Relaxed structures from a DFT study of one Ti atom on free-standing monolayer 1H-WS2 with two neighbouring empty S columns

They can include metastable forms and reference structures, such as a clean host or a free molecule. Learned potentials proposed many of the starting structures, and made any amorphous part.

A slab (S50TiW27), relaxed in r2SCAN+rVV10:
78
Lattice="14.2655 8.2362 0 -14.2655 8.2362 0 0 0 17" pbc="T T F"
S -2.329 4.134 6.794
S -3.963 6.878 6.85
S 12.036 6.949 6.802
S 10.371 9.586 6.822
S 0.747 3.991 6.873
S -5.548 4.109 6.855
S 3.936 4.065 6.884
S 7.14 4.122 6.882
S 2.379 6.821 6.874
S -10.423 6.884 6.888
S -7.167 6.871 6.872
S -0.777 6.862 6.854
S 5.563 6.853 6.885
S 8.782 6.88 6.881
S -12.052 9.468 6.89
S -8.764 9.6 6.886
S -5.551 9.625 6.871
S -2.355 9.64 6.855
S 0.809 9.617 6.86
S 3.967 9.611 6.874
S 7.164 9.61 6.878
S -3.912 12.39 6.867
S -0.712 12.446 6.85
S 2.337 12.435 6.855
S 5.531 12.36 6.877
W -2.307 2.277 8.333
W -0.579 15.891 8.322
W 0.631 2.126 8.442
W -7.137 5.034 8.427
W -3.949 5.025 8.39
W -0.786 5.002 8.398
W 2.348 4.97 8.43
W 5.539 5.013 8.44
W -12.064 7.676 8.449
W -8.767 7.778 8.442
W -5.554 7.783 8.422
W -2.366 7.791 8.409
W 0.801 7.773 8.421
W 3.963 7.767 8.435
W 7.173 7.779 8.437
W 10.423 7.801 8.41
W -10.377 10.47 8.441
W -7.147 10.523 8.436
W -3.939 10.548 8.422
W 5.558 10.524 8.435
W 8.776 10.521 8.419
W -0.76 10.562 8.414
W 2.371 10.552 8.421
W -5.508 13.284 8.431
W -2.288 13.339 8.401
W 3.924 13.294 8.433
W 0.811 13.453 8.399
S -2.35 4.053 9.936
S 0.726 3.991 9.977
S -5.524 4.119 9.969
S 3.929 4.074 9.991
S -0.789 6.849 9.965
S 2.367 6.825 9.985
S -10.414 6.872 10.004
S -7.151 6.867 9.987
S -3.951 6.856 9.964
S 5.563 6.857 9.992
S 8.803 6.884 9.977
S -12.06 9.491 10.016
S -8.759 9.604 9.994
S -5.537 9.619 9.981
S -2.348 9.633 9.974
S 0.801 9.619 9.977
S 3.956 9.617 9.987
S 7.177 9.615 9.988
S 10.47 9.602 9.999
S -7.116 12.359 9.991
S -3.892 12.395 9.971
S 2.312 12.435 9.974
S 5.536 12.363 9.988
S -0.708 12.453 9.963
S -2.13 15.197 10.006
Ti -1.153 1.013 10.206

A slab (S50TiW27, net moment 2 μB), relaxed in r2SCAN+rVV10:
78
Lattice="14.2655 8.2362 0 -14.2655 8.2362 0 0 0 17" pbc="T T F"
S -2.336 4.137 6.794
S 12.029 6.95 6.802
S 10.364 9.588 6.822
S 0.741 3.993 6.873
S -5.555 4.11 6.856
S 3.929 4.066 6.885
S 7.133 4.123 6.883
S 2.373 6.823 6.875
S -10.429 6.886 6.89
S -7.174 6.873 6.873
S -3.971 6.88 6.851
S -0.784 6.864 6.855
S 5.557 6.854 6.886
S 8.775 6.882 6.882
S -12.059 9.469 6.89
S -8.771 9.602 6.887
S -5.558 9.626 6.872
S -2.362 9.641 6.856
S 0.802 9.618 6.861
S 3.96 9.612 6.875
S 7.157 9.612 6.879
S -3.92 12.391 6.868
S -0.718 12.447 6.851
S 2.331 12.437 6.857
S 5.524 12.362 6.878
W -2.313 2.278 8.333
W -0.585 15.893 8.32
W 0.625 2.129 8.443
W -7.144 5.036 8.428
W -3.956 5.026 8.391
W -0.793 5.003 8.398
W 2.341 4.971 8.431
W 5.532 5.014 8.441
W -8.774 7.78 8.443
W -5.561 7.784 8.423
W -2.373 7.793 8.41
W 0.794 7.774 8.422
W 3.956 7.768 8.436
W 7.166 7.78 8.439
W 10.417 7.803 8.41
W -10.384 10.471 8.442
W -7.154 10.525 8.437
W -3.946 10.55 8.423
W 5.551 10.526 8.436
W 8.77 10.522 8.42
W -0.767 10.564 8.415
W 2.365 10.553 8.423
W -5.515 13.286 8.432
W -2.295 13.341 8.401
W 3.917 13.296 8.435
W 0.804 13.454 8.4
W -12.071 7.678 8.45
S -2.357 4.055 9.936
S 0.719 3.993 9.978
S -5.53 4.121 9.97
S 3.922 4.075 9.992
S 7.143 4.125 9.993
S 2.36 6.827 9.986
S -10.422 6.874 10.005
S -7.158 6.869 9.989
S -3.958 6.858 9.966
S -0.796 6.851 9.965
S 5.556 6.858 9.993
S 8.797 6.886 9.978
S -12.067 9.493 10.017
S -8.766 9.605 9.995
S -5.544 9.621 9.983
S -2.355 9.635 9.975
S 0.794 9.62 9.978
S 3.95 9.619 9.989
S 7.171 9.617 9.989
S 10.464 9.603 10
S -3.899 12.397 9.971
S 2.305 12.436 9.976
S 5.529 12.365 9.99
S -0.715 12.455 9.963
S -2.135 15.199 10.004
Ti -1.16 1.015 10.206

A slab (S50TiW27), relaxed in r2SCAN+rVV10:
78
Lattice="14.2655 8.2362 0 -14.2655 8.2362 0 0 0 17" pbc="T T F"
S 12.039 6.967 6.803
S 3.978 9.618 6.85
S -0.774 12.442 6.822
S 2.419 12.405 6.793
S 2.176 1.318 6.89
S 0.753 4.021 6.888
S -5.53 4.146 6.86
S -2.325 4.06 6.855
S 3.935 4.099 6.885
S 7.143 4.14 6.881
S 2.37 6.847 6.872
S -10.432 6.905 6.872
S -7.166 6.904 6.874
S -3.956 6.884 6.874
S -0.792 6.863 6.877
S 5.563 6.87 6.871
S 8.777 6.907 6.867
S -8.774 9.63 6.884
S -5.546 9.645 6.885
S 0.787 9.63 6.855
S 7.174 9.63 6.855
S -2.358 9.653 6.878
S 10.426 9.65 6.85
S -3.913 12.419 6.881
S 5.557 12.386 6.854
W 13.476 8.043 8.322
W 0.822 13.353 8.333
W -2.207 2.229 8.399
W 0.619 2.204 8.449
W 3.882 2.268 8.441
W -3.939 5.031 8.421
W -0.788 5.005 8.433
W 2.355 5.008 8.441
W 5.543 5.039 8.436
W -7.131 5.061 8.42
W 8.753 5.077 8.431
W -12.105 7.737 8.442
W -8.785 7.802 8.43
W -5.555 7.802 8.435
W -2.369 7.805 8.435
W 0.795 7.792 8.427
W 3.966 7.788 8.421
W 7.168 7.805 8.422
W 10.411 7.839 8.401
W -7.152 10.544 8.44
W 5.567 10.545 8.409
W -3.939 10.576 8.437
W -0.763 10.594 8.419
W 2.38 10.557 8.39
W 8.77 10.551 8.414
W 3.942 13.308 8.398
W -2.295 13.379 8.41
S 2.339 12.427 9.936
S 2.193 1.3 10.016
S -2.338 4.039 9.974
S 0.747 4.035 10.004
S -5.532 4.138 9.976
S 3.94 4.102 9.994
S 7.148 4.147 9.991
S -10.443 6.887 9.977
S -7.168 6.891 9.985
S -3.956 6.871 9.987
S -0.788 6.867 9.988
S 2.375 6.863 9.987
S 5.564 6.885 9.981
S 8.792 6.921 9.971
S 12.099 7.047 10.006
S -8.77 9.619 9.991
S -5.543 9.643 9.992
S 0.809 9.646 9.969
S 3.966 9.64 9.964
S 7.172 9.639 9.974
S -2.347 9.661 9.987
S 10.434 9.65 9.962
S -3.898 12.435 9.977
S 5.54 12.382 9.965
S -0.712 12.52 9.999
Ti 0.303 14.984 10.207

A slab (S50TiW27, net moment 2 μB), relaxed in r2SCAN+rVV10:
78
Lattice="14.2655 8.2362 0 -14.2655 8.2362 0 0 0 17" pbc="T T F"
S 1.794 1.038 6.811
S 0.713 4.1 6.845
S -10.36 6.807 6.848
S 3.877 4.003 6.931
S -5.535 4.117 6.899
S -2.358 4.105 6.87
S 7.128 4.116 6.912
S 2.37 6.827 6.905
S 5.56 6.829 6.909
S -7.17 6.876 6.907
S -3.974 6.888 6.899
S -0.808 6.904 6.89
S 8.812 6.894 6.926
S 12.044 6.953 6.853
S -8.862 9.593 6.932
S -5.573 9.638 6.91
S 0.797 9.622 6.898
S 3.978 9.589 6.898
S 7.189 9.592 6.899
S 10.442 9.633 6.916
S -2.366 9.667 6.899
S 5.574 12.322 6.891
S -3.891 12.421 6.925
S 2.375 12.379 6.869
S -0.705 12.462 6.913
W -0.219 16.339 7.504
W -2.181 2.346 8.435
W 0.463 2.367 8.411
W -0.816 5.058 8.448
W -11.987 7.457 8.414
W 3.971 13.239 8.448
W 0.939 13.412 8.431
W 3.765 2.175 8.486
W -7.132 5.03 8.458
W -3.955 5.042 8.454
W 2.318 4.974 8.464
W 5.512 4.987 8.461
W 8.753 5.055 8.467
W -8.801 7.758 8.466
W -5.57 7.795 8.46
W -2.386 7.821 8.457
W 0.79 7.783 8.457
W 3.965 7.753 8.459
W 7.176 7.767 8.462
W 10.448 7.828 8.475
W -7.192 10.517 8.462
W 2.388 10.528 8.453
W 5.58 10.497 8.456
W 8.779 10.528 8.46
W -3.952 10.568 8.462
W -0.76 10.575 8.459
W -2.263 13.37 8.473
Ti 14.006 8.115 9.811
S 1.967 1.138 9.993
S 3.887 4.018 10.006
S -5.532 4.12 10.015
S -2.352 4.097 10.018
S 7.124 4.114 10.014
S 2.366 6.829 10.016
S 5.558 6.831 10.012
S -7.169 6.872 10.017
S -3.971 6.882 10.015
S -0.808 6.895 10.018
S 8.798 6.895 10.01
S -8.844 9.595 10.007
S -5.572 9.636 10.012
S 0.801 9.623 10.014
S 3.974 9.594 10.014
S 7.186 9.596 10.019
S -2.363 9.663 10.018
S 10.458 9.652 10.006
S 5.565 12.326 10.018
S -3.896 12.409 10.01
S 2.369 12.388 10.017
S -0.677 12.468 10.003
S 0.696 4.075 10.055
S -10.391 6.802 10.057
S 11.97 6.91 10.189

A slab (S50TiW27, net moment 2 μB), relaxed in r2SCAN+rVV10:
78
Lattice="14.2655 8.2362 0 -14.2655 8.2362 0 0 0 17" pbc="T T F"
S 0.971 0.635 6.845
S -2.388 4.215 6.919
S 0.694 4.164 6.861
S -10.318 6.806 6.85
S -0.805 6.965 6.938
S -2.36 9.7 6.948
S 2.454 12.272 6.932
S -0.718 12.493 6.851
W 0.141 14.89 6.878
S 3.89 4.02 7.008
S 7.133 4.148 6.985
S -5.532 4.153 6.963
S 2.385 6.839 6.979
S 5.572 6.842 6.989
S -7.162 6.908 6.959
S -3.984 6.947 6.951
S 8.808 6.933 7
S 12.028 7.019 6.954
S -8.854 9.631 7
S 0.837 9.625 6.966
S 4.012 9.568 6.982
S 7.202 9.608 6.979
S -5.572 9.679 6.964
S 10.454 9.705 6.98
S 5.609 12.317 6.95
S -3.913 12.446 6.967
W -11.984 7.418 8.349
W 0.31 2.459 8.395
W -2.233 2.497 8.517
W 2.323 4.987 8.527
W 5.521 5.009 8.54
W -7.121 5.06 8.516
W -3.977 5.119 8.518
W -0.832 5.139 8.495
W 8.762 5.085 8.532
W 3.982 7.748 8.545
W -8.803 7.785 8.504
W -5.572 7.843 8.516
W 0.795 7.802 8.523
W 7.18 7.789 8.544
W -2.386 7.867 8.509
W 10.439 7.893 8.549
W -7.181 10.546 8.526
W 5.602 10.503 8.536
W -3.945 10.605 8.513
W -0.737 10.596 8.5
W 8.786 10.564 8.534
W 0.995 13.208 8.515
W 4.003 13.226 8.493
W -2.274 13.377 8.502
W 3.802 2.217 8.572
W 2.433 10.493 8.55
Ti 13.632 8.05 8.68
S 1.82 1.096 9.783
S -10.428 6.817 10.048
S 3.885 4.044 10.089
S 0.668 4.072 10.077
S 7.138 4.138 10.085
S -5.533 4.165 10.082
S -2.369 4.218 10.106
S 2.361 6.829 10.088
S 5.574 6.838 10.101
S -7.18 6.911 10.065
S -0.813 6.945 10.082
S 8.811 6.925 10.085
S -3.979 6.951 10.08
S 12.046 6.973 10.12
S -8.839 9.614 10.079
S 0.797 9.635 10.086
S 4.016 9.576 10.11
S 7.204 9.62 10.101
S -5.559 9.676 10.074
S -2.344 9.704 10.065
S 10.462 9.711 10.094
S -3.883 12.442 10.065
S 5.592 12.353 10.079
S -0.686 12.457 10.058
S 2.511 12.343 10.155

A slab (S50TiW27), relaxed in r2SCAN+rVV10:
78
Lattice="14.2655 8.2362 0 -14.2655 8.2362 0 0 0 17" pbc="T T F"
Ti -1.361 0.906 6.722
S 1.016 0.594 6.886
S -2.187 15.094 6.907
S 10.432 9.66 7.012
S 0.762 3.993 7.117
S 7.152 4.135 7.112
S -5.547 4.165 7.094
S -2.36 4.163 7.09
S 2.391 6.804 7.124
S -10.426 6.926 7.108
S -7.185 6.911 7.125
S -3.975 6.9 7.105
S -0.778 6.887 7.098
S 5.58 6.859 7.102
S 8.811 6.893 7.067
S -5.557 9.639 7.114
S -2.36 9.63 7.096
S 0.824 9.601 7.1
S 3.977 9.604 7.095
S 7.173 9.629 7.077
S -3.905 12.376 7.085
S -0.712 12.375 7.072
S 2.347 12.405 7.087
S 5.534 12.38 7.1
S 3.929 4.048 7.153
S -8.807 9.634 7.16
W -0.403 15.687 8.459
W 7.207 7.797 8.633
W 10.475 7.823 8.572
W 5.569 10.53 8.645
W 8.777 10.552 8.622
W -5.479 13.306 8.639
W -2.278 13.317 8.62
W 0.792 13.339 8.643
W 0.409 2.254 8.665
W -2.259 2.403 8.666
W 2.365 4.963 8.696
W 5.558 5.036 8.671
W -7.145 5.056 8.661
W -3.964 5.07 8.665
W -0.784 5.053 8.658
W -12.05 7.635 8.678
W -8.794 7.815 8.694
W -5.563 7.81 8.673
W -2.371 7.804 8.663
W 0.811 7.773 8.667
W 3.986 7.769 8.662
W -7.144 10.544 8.677
W -0.759 10.533 8.654
W 2.395 10.535 8.659
W -3.938 10.559 8.659
W 3.924 13.298 8.656
W 3.921 2.289 8.769
S 2.139 1.291 10.097
S -2.053 15.245 10.119
S -5.542 4.119 10.208
S 7.18 4.161 10.215
S 2.391 6.834 10.228
S -7.169 6.887 10.227
S -3.968 6.896 10.23
S -0.781 6.885 10.226
S 5.609 6.883 10.209
S 8.87 6.926 10.16
S -5.538 9.648 10.229
S -2.357 9.64 10.223
S 0.821 9.614 10.218
S 3.989 9.613 10.215
S 7.2 9.628 10.189
S 10.447 9.621 10.164
S -3.88 12.421 10.2
S -0.729 12.406 10.21
S 2.355 12.4 10.225
S 5.534 12.364 10.209
S 0.704 4.023 10.252
S 3.968 4.115 10.278
S -2.341 4.164 10.258
S -10.417 6.86 10.259
S -8.744 9.64 10.277

A slab (S50TiW27, net moment 2 μB), relaxed in r2SCAN+rVV10:
78
Lattice="14.2655 8.2362 0 -14.2655 8.2362 0 0 0 17" pbc="T T F"
S -10.399 6.815 6.844
S -12.054 9.436 6.817
S 0.767 4.036 6.862
S 3.938 4.046 6.883
S -5.519 4.105 6.894
S -2.377 4.107 6.895
S -7.149 6.846 6.877
S 2.387 6.813 6.884
S 5.58 6.822 6.882
S -3.956 6.859 6.901
S -0.784 6.853 6.894
S 8.823 6.851 6.909
S -8.761 9.579 6.874
S -5.535 9.603 6.896
S -2.342 9.618 6.91
S 0.812 9.591 6.901
S 3.978 9.579 6.88
S 7.192 9.582 6.876
S 10.461 9.572 6.853
S -7.101 12.335 6.892
S 5.558 12.324 6.873
S -3.867 12.368 6.936
S -0.688 12.408 6.945
S 2.344 12.372 6.889
W -1.007 0.835 7.027
S -2.116 15.13 6.989
W 0.667 2.206 8.377
W -7.13 5.011 8.438
W -0.787 5.004 8.448
W 2.361 4.966 8.443
W 5.547 4.982 8.437
W -12.039 7.585 8.399
W -8.768 7.747 8.42
W 3.983 7.739 8.438
W 7.184 7.75 8.436
W -10.388 10.432 8.42
W -7.149 10.496 8.441
W 5.578 10.491 8.432
W 8.784 10.502 8.438
W 3.95 13.244 8.429
W -2.318 2.35 8.475
W -3.954 5.033 8.475
W 0.816 7.749 8.45
W -5.559 7.765 8.45
W -2.365 7.775 8.462
W 10.422 7.783 8.481
W -3.938 10.514 8.469
W -0.745 10.52 8.48
W 2.399 10.502 8.453
W -5.496 13.255 8.462
W -2.261 13.266 8.538
W 0.878 13.351 8.494
Ti -0.566 15.76 8.836
S -12.096 9.414 9.941
S 0.742 4.014 10.001
S 3.935 4.026 9.985
S -5.542 4.092 10.008
S -10.416 6.841 9.968
S -7.173 6.846 9.995
S -0.77 6.843 10.009
S 2.396 6.806 10.002
S 5.577 6.822 9.991
S -3.967 6.87 10.024
S 8.775 6.86 10.003
S -8.78 9.569 9.979
S -5.561 9.595 10.01
S -2.351 9.602 10.033
S 0.832 9.574 10.021
S 3.996 9.574 10.001
S 7.184 9.586 9.991
S 10.402 9.605 10.026
S -7.124 12.326 10
S -3.922 12.333 10.041
S 5.553 12.326 9.992
S 2.39 12.367 10.03
S -2.325 4.148 10.074
S -0.669 12.376 10.065
S -2.35 15.082 10.183

A slab (S50TiW27, net moment 2 μB), relaxed in r2SCAN+rVV10:
78
Lattice="14.2655 8.2362 0 -14.2655 8.2362 0 0 0 17" pbc="T T F"
S 0.925 0.616 6.743
W 0.082 14.927 6.934
S 11.995 6.967 6.994
S -0.722 12.461 6.973
S 0.773 4.035 7.083
S -2.345 4.115 7.089
S 3.915 4.062 7.115
S -5.535 4.16 7.084
S 7.141 4.154 7.081
S 2.389 6.835 7.102
S -10.423 6.916 7.055
S -7.183 6.916 7.082
S -3.968 6.902 7.068
S -0.778 6.891 7.067
S 5.568 6.871 7.091
S 8.794 6.938 7.089
S -8.823 9.644 7.104
S 0.836 9.618 7.08
S 3.991 9.61 7.094
S 7.181 9.64 7.085
S -5.562 9.654 7.067
S -2.349 9.657 7.055
S 10.439 9.697 7.096
S -3.924 12.415 7.056
S 2.4 12.35 7.076
S 5.562 12.376 7.079
W -12.098 7.644 8.547
W 0.512 2.277 8.636
W 5.542 5.036 8.645
W -7.134 5.075 8.637
W -3.952 5.078 8.641
W -0.784 5.056 8.631
W 8.764 5.085 8.624
W -8.806 7.822 8.638
W -5.563 7.823 8.627
W -2.37 7.821 8.62
W 0.803 7.791 8.644
W 7.174 7.808 8.641
W 10.421 7.884 8.649
W 5.579 10.543 8.647
W -7.157 10.552 8.632
W -3.94 10.579 8.61
W -0.745 10.578 8.609
W 8.773 10.569 8.644
W -2.293 13.339 8.593
W 3.952 13.293 8.629
W 3.884 2.278 8.703
W -2.23 2.354 8.673
W 2.36 4.989 8.664
W 3.98 7.776 8.654
Ti 13.464 8.061 8.718
W 2.408 10.53 8.662
W 0.896 13.28 8.653
S 2.107 1.248 10.052
S 0.718 4.05 10.221
S -2.342 4.14 10.226
S 3.948 4.093 10.234
S -5.537 4.165 10.197
S 7.16 4.151 10.186
S 2.376 6.85 10.21
S -10.461 6.887 10.168
S -7.178 6.917 10.186
S -3.964 6.919 10.191
S -0.796 6.898 10.193
S 5.58 6.87 10.206
S 8.799 6.925 10.184
S -8.773 9.64 10.22
S 0.795 9.636 10.2
S 3.999 9.612 10.216
S 7.184 9.638 10.205
S -5.541 9.661 10.178
S -2.345 9.67 10.168
S 10.433 9.692 10.215
S -3.895 12.42 10.16
S -0.735 12.44 10.177
S 5.559 12.391 10.194
S -2.242 15.175 10.212
S 2.455 12.39 10.257

A slab (S50TiW27, net moment 2 μB), relaxed in r2SCAN+rVV10:
78
Lattice="14.2655 8.2362 0 -14.2655 8.2362 0 0 0 17" pbc="T T F"
S -2.288 15.13 6.812
S 0.703 4.057 6.943
S -10.383 6.784 6.943
S 3.894 4 6.992
S -5.524 4.103 6.984
S -2.346 4.078 6.981
S 2.373 6.812 6.982
S 5.565 6.813 6.987
S -7.162 6.854 6.982
S -3.964 6.865 6.984
S -0.801 6.877 6.981
S 8.805 6.877 6.989
S -12.289 9.356 7.005
S -8.836 9.578 6.992
S -5.564 9.618 6.987
S -2.356 9.646 6.98
S 0.809 9.606 6.985
S 3.981 9.576 6.985
S 7.193 9.578 6.98
S 10.465 9.635 6.994
S -7.134 12.333 6.985
S 5.572 12.309 6.981
S -3.888 12.392 6.99
S 2.377 12.371 6.982
S -0.67 12.451 6.996
Ti -0.242 16.323 7.186
W -7.124 5.013 8.541
W -3.947 5.024 8.545
W 2.325 4.956 8.535
W 5.519 4.97 8.537
W -8.793 7.741 8.534
W 3.972 7.735 8.54
W 7.183 7.75 8.537
W -5.563 7.778 8.539
W -2.379 7.804 8.542
W 0.797 7.765 8.541
W 10.454 7.81 8.525
W -10.493 10.393 8.513
W -7.184 10.499 8.537
W 2.395 10.51 8.546
W 5.587 10.48 8.543
W 8.786 10.51 8.539
W -3.944 10.551 8.537
W -0.753 10.558 8.54
W -5.505 13.273 8.532
W -2.256 13.353 8.526
W -2.174 2.328 8.565
W 0.472 2.348 8.586
W -0.808 5.04 8.55
W -11.979 7.439 8.586
W 3.979 13.221 8.551
W 0.947 13.395 8.567
W -0.214 16.324 9.493
S 3.884 3.986 10.068
S -5.527 4.1 10.1
S -2.351 4.087 10.128
S 2.377 6.809 10.093
S 5.567 6.811 10.09
S -7.163 6.859 10.092
S -3.967 6.87 10.1
S -0.801 6.886 10.108
S 8.819 6.876 10.073
S -8.854 9.576 10.067
S -5.566 9.621 10.089
S -2.359 9.65 10.1
S 0.804 9.605 10.101
S 3.985 9.571 10.101
S 7.196 9.574 10.1
S 10.449 9.615 10.084
S -7.13 12.335 10.087
S 5.581 12.305 10.109
S -3.884 12.404 10.074
S -0.697 12.445 10.086
S 2.383 12.361 10.13
S -2.215 15.173 10.146
S 0.721 4.082 10.153
S -10.352 6.789 10.152
S -12.466 9.254 10.188
